Relaxed point defects in Cu2CdGeTe3Se (Cm)

Each is one defect in a periodic cell, named by the atoms that it adds and removes. Nearby atoms may have rearranged, and its site needn't be the most stable one. Unless it was free, the lattice is the bulk crystal's, which may come from another functional.

Ni in place of one Cu atom (Cd6Cu11Ge6NiSe6Te18, charge +1, atomic moments summing to 1.7 μB), loosely relaxed in r2SCAN+rVV10:
48
Lattice="-4.2197 -8.5692 5.8391 4.2197 -8.5692 -5.8391 8.6083 -4.2846 5.8458" pbc="T T T"
Se 4.092 -8.518 -4.572
Ge 2.189 -8.555 -2.998
Te 6.411 -10.812 -1.377
Te 2.144 -10.6 -1.359
Te 2.133 -6.531 -1.346
Ni 0.06 -15.133 -0.025
Cu 4.272 -14.875 0.025
Cu 4.275 -10.821 0.021
Cu 8.535 -10.607 0.008
Cu 4.268 -6.3 0.022
Te 0.149 -12.903 1.21
Te 8.735 -12.865 1.23
Te 4.474 -8.562 1.23
Te 0.209 -4.275 1.218
Se 4.181 -12.848 1.292
Se -0.09 -8.592 1.276
Se 8.435 -8.575 1.291
Se 4.2 -4.277 1.308
Cd 2.11 -17.132 2.786
Ge 6.581 -17.128 2.834
Ge 2.277 -12.875 2.813
Cd 6.387 -12.844 2.811
Ge -2.001 -8.605 2.797
Cd 2.12 -8.573 2.794
Ge 6.547 -8.563 2.834
Cd 10.625 -8.582 2.814
Ge 2.291 -4.279 2.825
Te -2.059 -6.54 4.44
Te 6.497 -19.157 4.545
Te 6.45 -15.102 4.474
Te 2.181 -14.888 4.471
Te 2.168 -10.839 4.45
Te -2.082 -10.61 4.472
Te 6.468 -10.594 4.474
Te 6.453 -6.543 4.493
Te 2.181 -6.315 4.462
Cu 8.589 -14.911 5.841
Cu 4.309 -10.608 5.825
Cu 8.597 -6.283 5.849
Cu 4.307 -15.119 5.854
Cu 0.04 -10.828 5.856
Cu 8.592 -10.835 5.863
Cu 4.299 -6.554 5.858
Te 4.514 -12.857 7.06
Te 0.265 -8.585 7.074
Se 4.242 -8.592 7.121
Cd 6.458 -8.538 8.625
Cd 2.186 -12.856 8.669

Ni in place of one Cu atom (Cd6Cu11Ge6NiSe6Te18, charge +3), relaxed in r2SCAN+rVV10:
48
Lattice="-4.2197 -8.5692 5.8391 4.2197 -8.5692 -5.8391 8.6083 -4.2846 5.8458" pbc="T T T"
Se 4.146 -8.504 -4.607
Ge 2.234 -8.56 -3.035
Te 6.416 -10.816 -1.357
Te 2.134 -10.607 -1.367
Te 2.136 -6.546 -1.349
Ni 0.033 -15.129 0
Cu 4.264 -14.877 0.019
Cu 4.254 -10.82 0.009
Cu 8.543 -10.597 0.01
Cu 4.265 -6.29 0.02
Cu -0.001 -2.003 0.001
Te 0.123 -12.94 1.192
Te 8.734 -12.856 1.24
Te 4.463 -8.559 1.226
Te 0.215 -4.284 1.224
Se 4.19 -12.851 1.272
Se -0.083 -8.615 1.258
Se 8.441 -8.563 1.282
Se 4.22 -4.274 1.313
Cd 2.125 -17.138 2.804
Ge 6.584 -17.147 2.817
Ge 2.281 -12.866 2.785
Cd 6.386 -12.831 2.814
Ge -1.979 -8.594 2.797
Cd 2.113 -8.57 2.797
Ge 6.546 -8.551 2.818
Cd 10.616 -8.593 2.819
Ge 2.302 -4.282 2.821
Te 6.439 -15.113 4.459
Te 2.171 -14.879 4.458
Te 2.168 -10.833 4.452
Te -2.074 -10.613 4.469
Te 6.473 -10.58 4.474
Te -2.114 -6.561 4.502
Te 6.461 -6.545 4.509
Te 2.185 -6.319 4.466
Te 6.528 -19.148 4.586
Cu 4.298 -15.108 5.845
Cu 8.57 -14.942 5.83
Cu 4.31 -10.601 5.824
Cu 8.594 -10.851 5.859
Cu 0.04 -10.831 5.855
Cu 4.301 -6.55 5.87
Te 4.514 -12.85 7.069
Te 0.25 -8.583 7.065
Se 4.257 -8.592 7.123
Cd 2.198 -12.847 8.697
Cd 6.475 -8.575 8.653

Ni in place of one Cu atom (Cd6Cu11Ge6NiSe6Te18, atomic moments summing to 0.9 μB), relaxed in r2SCAN+rVV10:
48
Lattice="-4.2197 -8.5692 5.8391 4.2197 -8.5692 -5.8391 8.6083 -4.2846 5.8458" pbc="T T T"
Se 4.158 -8.502 -4.543
Ge 2.229 -8.568 -3.008
Te 6.41 -10.822 -1.365
Te 2.142 -10.604 -1.358
Te 2.134 -6.535 -1.356
Cu 4.249 -14.863 -0.003
Cu 4.272 -10.824 0.026
Cu 8.541 -10.605 0.007
Cu -0.011 -6.545 0.02
Cu 4.268 -6.304 0.018
Cu 0.007 -1.97 0.001
Te 0.165 -12.949 1.189
Te 8.748 -12.861 1.235
Te 4.48 -8.565 1.236
Te 0.196 -4.259 1.214
Se 4.184 -12.851 1.3
Se -0.093 -8.601 1.268
Se 8.443 -8.576 1.291
Se 4.19 -4.277 1.303
Cd 2.137 -17.146 2.81
Ge 6.546 -17.141 2.81
Ge 2.27 -12.875 2.818
Cd 6.396 -12.856 2.807
Ge -1.994 -8.566 2.818
Cd 2.114 -8.573 2.791
Ge 6.559 -8.566 2.841
Ge 2.279 -4.278 2.823
Te -2.077 -10.612 4.447
Te 6.481 -19.133 4.513
Te 6.459 -15.116 4.467
Te 2.189 -14.891 4.479
Te 2.173 -10.831 4.458
Te 6.467 -10.601 4.48
Te -2.111 -6.531 4.487
Te 6.461 -6.532 4.492
Te 2.175 -6.315 4.46
Ni 8.586 -19.444 5.816
Cu 4.311 -10.601 5.844
Cu 4.301 -6.54 5.848
Cu 4.318 -15.12 5.851
Cu 8.591 -14.934 5.854
Cu 0.037 -10.822 5.856
Te 0.245 -8.558 7.048
Te 4.525 -12.86 7.066
Se 4.232 -8.573 7.124
Cd 6.432 -17.157 8.637
Cd 6.446 -8.571 8.647
Cd 2.18 -12.843 8.663

Ni in place of one Cu atom (Cd6Cu11Ge6NiSe6Te18, charge +2, atomic moments summing to 2.5 μB), relaxed in r2SCAN+rVV10:
48
Lattice="-4.2197 -8.5692 5.8391 4.2197 -8.5692 -5.8391 8.6083 -4.2846 5.8458" pbc="T T T"
Se 4.142 -8.597 -4.571
Ge 2.211 -8.545 -3.027
Te 6.448 -10.824 -1.355
Te 2.166 -10.58 -1.368
Te 2.139 -6.533 -1.357
Cu 4.218 -14.895 0.025
Cu 4.29 -10.823 0.018
Cu 8.593 -10.619 0.009
Cu 4.266 -6.301 0.018
Ni -0.017 -15.095 0.123
Te 8.743 -12.875 1.223
Te 0.185 -12.805 1.203
Te 4.47 -8.564 1.229
Te 0.194 -4.289 1.23
Se 4.196 -12.858 1.284
Se -0.107 -8.555 1.308
Se 8.448 -8.577 1.28
Se 4.183 -4.284 1.305
Cd 2.14 -17.143 2.813
Ge 6.583 -17.118 2.819
Ge 2.305 -12.863 2.812
Cd 6.398 -12.844 2.813
Ge -2.032 -8.584 2.81
Cd 2.12 -8.575 2.799
Ge 6.551 -8.569 2.821
Cd 10.63 -8.581 2.808
Ge 2.275 -4.282 2.826
Te 6.545 -19.176 4.487
Te 6.461 -15.103 4.475
Te 2.18 -14.882 4.469
Te 2.166 -10.839 4.461
Te -2.079 -10.609 4.463
Te 6.471 -10.591 4.472
Te -2.156 -6.529 4.501
Te 6.438 -6.549 4.483
Te 2.142 -6.317 4.47
Cu 4.311 -15.125 5.841
Cu 8.601 -14.838 5.819
Cu 4.309 -10.602 5.821
Cu 4.275 -6.564 5.842
Cu 8.589 -6.334 5.819
Cu 0.033 -10.838 5.855
Cu 8.594 -10.831 5.852
Te 4.509 -12.859 7.041
Te 0.265 -8.596 7.074
Se 4.247 -8.59 7.12
Cd 2.177 -12.884 8.635
Cd 6.449 -8.546 8.64

Ni in place of one Cu atom (Cd12Cu23Ge12NiSe12Te36, charge -1), relaxed in r2SCAN+rVV10:
96
Lattice="-12.8842 0 -5.848 -0.1126 8.5692 -11.6827 -0.1126 -8.5692 -11.6827" pbc="T T T"
Cd -11.036 0.018 -26.447
Te -10.936 -2.243 -24.757
Te -10.919 2.267 -24.762
Cu -8.804 -2.029 -23.377
Cu -8.794 2.037 -23.376
Te -12.866 -0.002 -22.157
Te -4.305 0.001 -22.152
Se -0.306 0.079 -22.166
Se -8.88 0.004 -22.095
Ge -10.777 -0.001 -20.557
Cd -6.662 0.006 -20.592
Ge -2.177 -0.016 -20.586
Cd -10.948 4.309 -20.576
Cd -10.946 -4.303 -20.545
Te -6.605 -2.249 -18.913
Te -10.872 -2.022 -18.892
Te -2.319 -2.03 -18.89
Te -10.875 2.039 -18.913
Te -2.311 2.016 -18.928
Te -6.588 2.262 -18.908
Te -10.871 6.563 -18.913
Te -10.956 -6.52 -18.833
Cu -8.786 -6.309 -17.534
Cu -0.191 -2.263 -17.51
Cu -8.739 -2.244 -17.515
Cu -4.472 -2.039 -17.53
Cu -4.447 2.024 -17.541
Cu -0.186 2.247 -17.539
Cu -8.739 2.257 -17.535
Cu -8.745 6.325 -17.524
Te -12.838 -4.357 -16.387
Te -4.27 -4.293 -16.314
Te -8.534 0.008 -16.306
Se -4.543 -0.003 -16.254
Te -12.814 4.3 -16.315
Te -4.253 4.274 -16.318
Se -0.272 4.277 -16.251
Se -8.834 -4.278 -16.24
Se -0.269 -4.289 -16.224
Se -8.827 4.287 -16.247
Ge -10.768 -4.265 -14.739
Cd -6.624 -4.28 -14.749
Ge -2.177 -4.329 -14.698
Cd -10.891 0.006 -14.723
Ge -6.437 0.008 -14.718
Cd -2.336 -0.009 -14.731
Ge -10.726 4.289 -14.713
Cd -6.609 4.297 -14.743
Ge -2.164 4.288 -14.715
Te -6.532 -6.533 -13.07
Te -2.26 -2.266 -13.076
Te -10.815 -2.246 -13.055
Te -6.525 -2.023 -13.069
Te -6.536 2.04 -13.07
Te -10.818 2.266 -13.054
Te -2.257 2.256 -13.063
Te -2.264 6.316 -13.062
Te -6.538 6.546 -13.064
Te -2.198 -6.326 -12.991
Ni -0.144 -6.52 -11.677
Cu -4.39 -6.315 -11.708
Cu -4.399 -2.255 -11.685
Cu -0.138 -2.062 -11.672
Cu -8.674 -2.036 -11.694
Cu -8.679 2.043 -11.682
Cu -0.133 2.036 -11.668
Cu -4.405 2.246 -11.682
Cu -4.41 6.318 -11.678
Cu -0.136 6.566 -11.682
Te -8.479 -4.285 -10.472
Te -4.199 -0.006 -10.462
Te -8.485 4.292 -10.464
Se -4.491 -4.292 -10.413
Te -12.759 -0.002 -10.447
Se -8.747 -0.002 -10.423
Se -0.21 -0.012 -10.405
Se -4.49 4.281 -10.401
Ge -6.383 -4.276 -8.878
Cd -2.264 -4.289 -8.915
Cd -6.56 0.01 -8.893
Ge -2.105 0.001 -8.87
Ge -10.646 0.056 -8.863
Ge -6.391 4.285 -8.874
Cd -2.279 4.286 -8.879
Te -6.484 -2.251 -7.218
Te -2.197 -2.032 -7.226
Te -2.216 2.025 -7.214
Te -6.508 2.263 -7.215
Cu -0.077 -2.244 -5.828
Cu -4.343 -2.038 -5.848
Cu -4.373 2.024 -5.842
Cu -0.086 2.246 -5.823
Te -8.429 0.008 -4.632
Se -4.433 -0.009 -4.56
Ge -6.337 0.006 -3.039
Cd -2.229 0.036 -3.026

Au in place of one Cu atom (AuCd12Cu23Ge12Se12Te36), relaxed in r2SCAN+rVV10:
96
Lattice="-12.8842 0 -5.848 -0.1126 8.5692 -11.6827 -0.1126 -8.5692 -11.6827" pbc="T T T"
Cd -10.971 -0.002 -26.367
Te -10.924 -2.274 -24.724
Te -10.947 2.276 -24.747
Cu -8.789 -2.059 -23.359
Cu -8.833 2.033 -23.362
Te -12.871 0 -22.148
Se -8.885 -0.01 -22.098
Te -4.301 0.009 -22.15
Se -0.313 -0.114 -21.997
Cd -10.946 -4.256 -20.603
Ge -10.771 0.009 -20.563
Cd -6.666 0.015 -20.59
Cd -10.951 4.301 -20.564
Ge -2.228 -0.023 -20.527
Te -10.756 -6.519 -18.96
Te -6.605 -2.238 -18.92
Te -10.86 -2.015 -18.912
Te -2.34 -2.037 -18.874
Te -10.867 2.032 -18.908
Te -2.325 2.02 -18.899
Te -6.592 2.256 -18.899
Te -10.86 6.556 -18.898
Cu -8.692 -6.326 -17.487
Cu -8.737 -2.235 -17.521
Cu -0.196 -2.241 -17.513
Cu -4.498 -2.037 -17.521
Cu -4.467 2.039 -17.514
Cu -8.74 2.232 -17.521
Cu -0.202 2.238 -17.516
Cu -8.735 6.332 -17.515
Te -4.275 -4.273 -16.31
Te -8.529 -0.004 -16.301
Te -12.806 4.281 -16.297
Se -8.822 4.281 -16.251
Te -4.256 4.279 -16.301
Se -8.828 -4.276 -16.247
Se -0.28 -4.294 -16.248
Te -12.816 -4.145 -16.241
Se -4.548 -0.004 -16.239
Se -0.27 4.282 -16.242
Ge -10.711 -4.255 -14.699
Cd -6.622 -4.278 -14.726
Ge -2.179 -4.27 -14.725
Cd -10.877 0.008 -14.71
Ge -6.436 0.003 -14.707
Cd -2.343 -0.002 -14.713
Ge -10.708 4.286 -14.711
Cd -6.617 4.294 -14.728
Ge -2.161 4.285 -14.711
Te -6.579 -6.539 -13.059
Te -2.416 -6.317 -13.133
Te -6.522 -2.023 -13.054
Te -6.527 2.032 -13.062
Te -10.8 2.266 -13.05
Te -2.251 2.262 -13.055
Te -2.259 6.312 -13.064
Te -6.529 6.548 -13.056
Te -2.251 -2.26 -13.047
Te -10.796 -2.241 -13.04
Au -0.174 -6.487 -11.703
Cu -4.399 -2.23 -11.669
Cu -8.669 -2.057 -11.676
Cu -0.114 -1.949 -11.688
Cu -8.67 2.037 -11.676
Cu -0.123 2.059 -11.671
Cu -4.4 2.232 -11.674
Cu -4.401 6.334 -11.67
Cu -0.131 6.503 -11.686
Cu -4.489 -6.291 -11.635
Te -8.481 -4.295 -10.462
Te -12.734 -0.003 -10.454
Te -4.188 0.001 -10.453
Te -8.454 4.274 -10.465
Se -4.493 -4.262 -10.378
Se -8.741 -0.015 -10.416
Se -0.2 0.041 -10.377
Se -4.48 4.282 -10.405
Ge -6.395 -4.283 -8.861
Ge -10.627 0.003 -8.879
Cd -6.549 0.009 -8.881
Ge -2.102 0.009 -8.856
Ge -6.371 4.292 -8.87
Cd -2.282 4.293 -8.879
Cd -2.294 -4.278 -8.849
Te -6.484 -2.255 -7.217
Te -2.199 -2.008 -7.194
Te -2.194 2.034 -7.211
Te -6.451 2.267 -7.218
Cu -0.066 -2.237 -5.826
Cu -4.357 -2.052 -5.836
Cu -4.334 2.049 -5.827
Cu -0.067 2.226 -5.829
Te -8.419 -0.004 -4.608
Se -4.448 -0.005 -4.578
Cd -2.229 -0.026 -3.076
Ge -6.321 0.004 -3.026

Nb in place of one Cu atom (Cd6Cu11Ge6NbSe6Te18, charge +4), loosely relaxed in r2SCAN+rVV10:
48
Lattice="-4.2197 -8.5692 5.8391 4.2197 -8.5692 -5.8391 8.6083 -4.2846 5.8458" pbc="T T T"
Se 4.086 -8.714 -4.41
Te 6.456 -10.824 -1.353
Te 2.175 -10.649 -1.301
Te 2.099 -6.561 -1.303
Cu 4.321 -10.796 0.04
Cu 4.247 -6.285 0.032
Nb 0.026 -15.186 0.07
Cu 4.317 -14.814 0.074
Cu 8.562 -10.644 0.08
Te 8.719 -12.909 1.209
Te 4.476 -8.537 1.223
Te 0.191 -4.281 1.224
Te 0.168 -12.841 1.302
Se 4.231 -12.809 1.306
Se -0.101 -8.603 1.267
Se 8.435 -8.556 1.257
Se 4.157 -4.262 1.271
Ge 6.564 -17.013 2.745
Cd 6.38 -4.42 2.694
Cd 6.43 -12.821 2.832
Cd 2.13 -8.567 2.766
Ge 6.549 -8.574 2.81
Ge 2.282 -4.261 2.821
Cd 2.245 -17.122 2.883
Ge 10.678 -12.881 2.934
Ge 2.405 -12.833 2.882
Cd 10.508 -8.627 2.877
Te 6.475 -19.16 4.409
Te -1.994 -6.525 4.419
Te 2.151 -6.303 4.424
Te 6.433 -15.094 4.494
Te 2.152 -14.861 4.489
Te 2.189 -10.803 4.471
Te -2.063 -10.623 4.471
Te 6.474 -10.574 4.472
Te 6.44 -6.548 4.472
Cu 4.281 -15.1 5.837
Cu 8.588 -14.88 5.787
Cu 0.057 -10.825 5.84
Cu 4.335 -10.574 5.823
Cu 4.269 -6.565 5.798
Cu 8.606 -6.333 5.788
Cu 8.558 -10.842 5.901
Te 4.515 -12.829 7.023
Te 0.252 -8.566 7.027
Se 4.233 -8.563 7.083
Cd 6.417 -8.454 8.541
Ge 6.602 -12.966 8.59

Nb in place of one Cu atom (Cd6Cu11Ge6NbSe6Te18, charge +2, atomic moments summing to 1.6 μB), loosely relaxed in r2SCAN+rVV10:
48
Lattice="-4.2197 -8.5692 5.8391 4.2197 -8.5692 -5.8391 8.6083 -4.2846 5.8458" pbc="T T T"
Se 4.139 -8.757 -4.386
Ge 2.119 -8.599 -2.927
Te 6.424 -10.842 -1.342
Te 2.135 -10.626 -1.307
Te 2.129 -6.546 -1.339
Cu 4.286 -10.823 0.034
Cu 4.258 -6.311 0.025
Nb -0.008 -15.164 0.101
Cu 4.318 -14.846 0.071
Cu 8.53 -10.642 0.075
Te 8.736 -12.895 1.23
Te 4.472 -8.562 1.223
Te 0.199 -4.296 1.214
Se 4.212 -12.838 1.299
Te 0.162 -12.718 1.329
Se -0.092 -8.565 1.287
Se 8.43 -8.577 1.276
Se 4.159 -4.282 1.266
Ge 6.587 -17.063 2.751
Cd 6.409 -12.838 2.825
Cd 2.128 -8.572 2.788
Ge 6.544 -8.575 2.82
Ge 2.282 -4.268 2.82
Cd 2.26 -17.141 2.887
Ge 2.362 -12.831 2.87
Cd 10.54 -8.583 2.865
Te 6.366 -19.184 4.359
Te -1.97 -6.505 4.396
Te 2.168 -6.303 4.439
Te 6.426 -15.112 4.466
Te 2.171 -14.863 4.483
Te 2.189 -10.808 4.484
Te -2.07 -10.588 4.471
Te 6.471 -10.586 4.469
Te 6.453 -6.544 4.459
Cu 8.546 -14.815 5.793
Cu 0.046 -10.842 5.843
Cu 4.327 -10.576 5.834
Cu 4.293 -6.544 5.8
Cu 8.603 -6.351 5.797
Cu 4.293 -15.132 5.85
Cu 8.585 -10.843 5.856
Te 4.527 -12.849 7.01
Te 0.271 -8.582 7.03
Se 4.259 -8.556 7.081
Cd 2.171 -12.957 8.534
Ge 6.593 -12.908 8.605
Cd 6.441 -8.457 8.568

Nb in place of one Cu atom (Cd6Cu11Ge6NbSe6Te18, atomic moments summing to 1.5 μB), loosely relaxed in r2SCAN+rVV10:
48
Lattice="-4.2197 -8.5692 5.8391 4.2197 -8.5692 -5.8391 8.6083 -4.2846 5.8458" pbc="T T T"
Se 4.299 -8.72 -4.556
Ge 2.236 -8.647 -2.982
Te 6.403 -10.811 -1.369
Te 2.114 -10.633 -1.252
Te 2.104 -6.587 -1.323
Cu 4.288 -10.839 0.044
Cu -0.034 -6.562 0.046
Cu 4.223 -6.315 0.042
Nb -0.002 -15.127 0.072
Cu 4.339 -14.816 0.07
Cu 8.499 -10.646 0.061
Se -0.079 -8.612 1.24
Te 4.451 -8.574 1.238
Te 0.183 -4.286 1.223
Te 8.713 -12.881 1.257
Te 0.05 -12.763 1.332
Se 4.253 -12.832 1.331
Se 8.412 -8.594 1.279
Se 4.154 -4.26 1.257
Ge 6.573 -17.116 2.757
Cd 6.422 -12.86 2.844
Ge -1.983 -8.553 2.767
Cd 2.09 -8.584 2.784
Ge 6.528 -8.583 2.827
Ge 2.276 -4.253 2.813
Cd 2.254 -17.077 2.877
Ge 2.311 -12.788 2.851
Cd 10.501 -8.65 2.894
Te 6.365 -19.234 4.391
Te -2.022 -10.608 4.396
Te 2.178 -6.302 4.423
Te 6.399 -15.143 4.464
Te 2.145 -14.84 4.503
Te 2.227 -10.765 4.525
Te 6.476 -10.593 4.482
Te 6.459 -6.541 4.458
Te -1.988 -6.437 4.463
Cu 8.656 -6.386 5.717
Cu 4.269 -15.158 5.846
Cu 8.51 -14.885 5.803
Cu 0.057 -10.81 5.836
Cu 4.299 -6.515 5.805
Cu 4.362 -10.571 5.885
Te 4.532 -12.879 7.013
Te 0.253 -8.546 7.022
Se 4.282 -8.531 7.099
Cd 2.175 -12.944 8.518
Cd 6.448 -8.437 8.619

Nb in place of one Cu atom (Cd6Cu11Ge6NbSe6Te18, charge -2), loosely relaxed in r2SCAN+rVV10:
48
Lattice="-4.2197 -8.5692 5.8391 4.2197 -8.5692 -5.8391 8.6083 -4.2846 5.8458" pbc="T T T"
Se 4.521 -8.693 -4.65
Ge 2.345 -8.704 -3.033
Te 6.371 -10.795 -1.383
Te 2.097 -6.627 -1.327
Te 2.081 -10.648 -1.185
Cu 4.306 -14.808 0.043
Cu 8.492 -10.673 0.013
Cu 4.232 -6.37 0.012
Cu 4.28 -10.872 0.065
Cu -0.016 -6.584 0.078
Te -0.265 -12.844 1.175
Se -0.04 -8.659 1.233
Se 8.344 -8.623 1.245
Te 0.164 -4.268 1.208
Se 4.11 -4.297 1.229
Te 8.692 -12.87 1.275
Te 4.415 -8.604 1.26
Se 4.26 -12.852 1.36
Ge 6.548 -17.121 2.734
Cd 10.666 -16.922 2.778
Cd 6.407 -12.816 2.818
Ge 2.155 -12.709 2.754
Cd 2.084 -8.628 2.837
Ge 6.496 -8.599 2.837
Ge -1.923 -8.503 2.805
Ge 2.245 -4.238 2.797
Cd 10.378 -8.714 2.914
Cd 2.302 -16.991 2.963
Te 6.349 -19.308 4.338
Te -1.956 -10.651 4.338
Te 6.343 -15.109 4.41
Te 2.144 -6.296 4.398
Te 2.171 -14.747 4.524
Te 6.478 -10.593 4.524
Te 6.48 -6.536 4.455
Te -2.056 -6.315 4.484
Te 2.278 -10.755 4.6
Cu 8.719 -6.379 5.657
Cu 8.441 -14.89 5.752
Cu 4.288 -6.457 5.761
Nb 8.548 -19.439 5.866
Cu 4.284 -15.15 5.886
Cu 0.076 -10.821 5.856
Cu 4.388 -10.554 5.982
Te 0.201 -8.535 7.011
Te 4.556 -12.882 7.065
Se 4.287 -8.455 7.094
Cd 2.138 -12.979 8.464

Nb in place of one Cu atom (Cd6Cu11Ge6NbSe6Te18, charge -1, atomic moments summing to 0.8 μB), loosely relaxed in r2SCAN+rVV10:
48
Lattice="-4.2197 -8.5692 5.8391 4.2197 -8.5692 -5.8391 8.6083 -4.2846 5.8458" pbc="T T T"
Se 4.482 -8.715 -4.671
Ge 2.33 -8.695 -3.022
Te 6.343 -10.791 -1.375
Te 2.062 -6.644 -1.295
Te 2.044 -10.634 -1.187
Cu 4.335 -14.822 0.023
Cu 8.46 -10.638 0.028
Cu 4.196 -6.338 0.03
Cu 4.239 -10.868 0.063
Cu -0.057 -6.558 0.105
Te 4.44 -17.092 1.184
Te -0.148 -12.858 1.188
Te 4.435 -8.593 1.241
Te 0.164 -4.256 1.226
Se 4.122 -4.272 1.243
Se 4.256 -12.864 1.335
Te 8.708 -12.847 1.268
Se -0.078 -8.617 1.284
Se 8.378 -8.595 1.273
Ge 6.55 -17.079 2.74
Cd 10.661 -16.943 2.8
Cd 6.412 -12.828 2.807
Ge 2.206 -12.732 2.767
Ge -1.978 -8.596 2.796
Cd 2.11 -8.605 2.832
Ge 6.506 -8.596 2.835
Ge 2.254 -4.229 2.81
Cd 2.273 -17.017 2.932
Cd 10.446 -8.748 2.901
Te 6.299 -19.244 4.31
Te 6.346 -15.106 4.44
Te -1.944 -10.682 4.359
Te 6.485 -6.531 4.447
Te -1.984 -6.428 4.398
Te 2.191 -6.286 4.404
Te 2.121 -14.772 4.505
Te 6.466 -10.596 4.509
Te 2.269 -10.759 4.574
Cu 8.717 -6.401 5.647
Nb 8.565 -19.461 5.818
Cu 8.429 -14.862 5.819
Cu 4.322 -6.458 5.787
Cu 4.235 -15.152 5.852
Cu 0.099 -10.8 5.872
Cu 4.378 -10.541 5.961
Te 4.55 -12.879 7.031
Se 4.283 -8.465 7.107
Cd 2.149 -12.963 8.474

Nb in place of one Cu atom (Cd6Cu11Ge6NbSe6Te18, charge +1, atomic moments summing to 0.8 μB), loosely relaxed in r2SCAN+rVV10:
48
Lattice="-4.2197 -8.5692 5.8391 4.2197 -8.5692 -5.8391 8.6083 -4.2846 5.8458" pbc="T T T"
Se 4.163 -8.72 -4.478
Ge 2.169 -8.61 -2.945
Te 6.397 -10.819 -1.35
Te 2.121 -10.608 -1.281
Te 2.108 -6.557 -1.334
Cu 4.225 -6.293 0.046
Nb -0.022 -15.118 0.106
Cu 4.323 -14.819 0.099
Cu 4.274 -10.805 0.055
Cu 8.501 -10.649 0.068
Te 4.451 -8.545 1.247
Te 0.181 -4.295 1.236
Te 8.727 -12.888 1.259
Se 4.216 -12.816 1.334
Te 0.137 -12.72 1.344
Se -0.097 -8.588 1.264
Se 8.414 -8.591 1.282
Se 4.15 -4.258 1.276
Ge 6.568 -17.109 2.77
Cd 2.089 -8.572 2.789
Ge 6.532 -8.573 2.833
Ge 2.272 -4.26 2.831
Cd 2.223 -17.117 2.86
Cd 6.411 -12.853 2.866
Ge 2.332 -12.797 2.881
Cd 10.531 -8.584 2.881
Te 6.373 -19.223 4.404
Te -2.071 -10.569 4.44
Te 2.155 -6.299 4.446
Te 6.4 -15.141 4.482
Te 2.13 -14.857 4.478
Te 2.181 -10.778 4.514
Te 6.462 -10.583 4.488
Te -2.004 -6.46 4.486
Te 6.443 -6.542 4.47
Cu 4.247 -15.158 5.834
Cu 8.523 -14.847 5.802
Cu 0.022 -10.816 5.849
Cu 4.279 -6.53 5.813
Cu 8.616 -6.378 5.777
Cu 8.572 -10.84 5.882
Cu 4.32 -10.573 5.856
Te 4.513 -12.872 7.001
Te 0.253 -8.556 7.034
Se 4.26 -8.547 7.101
Cd 2.172 -12.948 8.535
Ge 6.591 -12.832 8.611
Cd 6.431 -8.462 8.617

Nb in place of one Cu atom (Cd6Cu11Ge6NbSe6Te18, charge +3, atomic moments summing to 0.8 μB), loosely relaxed in r2SCAN+rVV10:
48
Lattice="-4.2197 -8.5692 5.8391 4.2197 -8.5692 -5.8391 8.6083 -4.2846 5.8458" pbc="T T T"
Se 4.103 -8.727 -4.395
Te 6.468 -10.833 -1.345
Te 2.169 -10.637 -1.289
Te 2.113 -6.556 -1.321
Cu 4.331 -10.791 0.038
Cu 4.24 -6.296 0.039
Nb -0.018 -15.17 0.081
Cu 4.307 -14.829 0.072
Cu 8.585 -10.643 0.075
Te 8.715 -12.901 1.225
Te 4.478 -8.542 1.235
Te 0.19 -4.291 1.227
Te 0.162 -12.778 1.329
Se 4.216 -12.818 1.284
Se -0.106 -8.59 1.273
Se 8.434 -8.558 1.261
Se 4.147 -4.264 1.261
Ge 6.571 -17.017 2.73
Cd 6.38 -4.443 2.66
Cd 6.401 -12.83 2.83
Cd 2.119 -8.582 2.771
Ge 6.554 -8.574 2.819
Ge 2.28 -4.266 2.821
Cd 2.257 -17.137 2.879
Ge 10.687 -12.886 2.928
Ge 2.383 -12.83 2.868
Cd 10.507 -8.607 2.878
Te 6.426 -19.183 4.324
Te -2.008 -6.522 4.402
Te 2.138 -6.311 4.421
Te 6.415 -15.105 4.478
Te 2.134 -14.864 4.472
Te 2.18 -10.81 4.477
Te -2.077 -10.607 4.469
Te 6.473 -10.581 4.471
Te 6.439 -6.549 4.469
Cu 4.258 -15.112 5.828
Cu 8.558 -14.852 5.779
Cu 0.04 -10.828 5.834
Cu 4.325 -10.575 5.821
Cu 4.263 -6.55 5.786
Cu 8.6 -6.344 5.798
Cu 8.572 -10.844 5.876
Te 4.516 -12.841 7.002
Te 0.255 -8.574 7.012
Se 4.247 -8.558 7.075
Ge 6.58 -12.944 8.593
Cd 6.42 -8.442 8.559

Ti in place of one Cu atom (Cd6Cu11Ge6Se6Te18Ti, charge +3), relaxed in r2SCAN+rVV10:
48
Lattice="-4.2197 -8.5692 5.8391 4.2197 -8.5692 -5.8391 8.6083 -4.2846 5.8458" pbc="T T T"
Se 4.1 -8.681 -4.443
Te 6.443 -10.83 -1.342
Te 2.156 -10.627 -1.321
Te 2.124 -6.546 -1.318
Cu 4.296 -10.818 0.032
Cu 4.259 -6.299 0.041
Ti 0.01 -15.169 0.071
Cu 4.307 -14.856 0.054
Cu 8.559 -10.635 0.073
Te 8.72 -12.892 1.225
Te 4.477 -8.557 1.222
Te 0.198 -4.288 1.221
Te 0.179 -12.811 1.275
Se 4.21 -12.841 1.283
Se -0.105 -8.575 1.289
Se 8.437 -8.56 1.271
Se 4.163 -4.275 1.287
Cd 6.382 -4.383 2.73
Ge 6.582 -17.021 2.755
Cd 6.403 -12.816 2.82
Cd 2.132 -8.571 2.778
Ge 6.548 -8.566 2.818
Ge 2.28 -4.266 2.83
Cd 2.229 -17.14 2.872
Ge 2.384 -12.855 2.869
Ge 10.702 -12.861 2.914
Cd 10.547 -8.611 2.852
Te 6.462 -19.144 4.423
Te -2.019 -6.53 4.418
Te 2.169 -6.311 4.438
Te 6.433 -15.084 4.481
Te 2.158 -14.874 4.485
Te 2.179 -10.823 4.464
Te -2.065 -10.619 4.473
Te 6.477 -10.574 4.469
Te 6.448 -6.544 4.476
Cu 4.288 -15.11 5.847
Cu 8.574 -14.842 5.799
Cu 0.053 -10.845 5.846
Cu 4.326 -10.587 5.814
Cu 4.289 -6.555 5.822
Cu 8.609 -6.333 5.8
Cu 8.578 -10.841 5.87
Te 4.505 -12.837 7.025
Te 0.262 -8.588 7.037
Se 4.244 -8.574 7.08
Ge 6.584 -12.948 8.606
Cd 6.428 -8.467 8.559
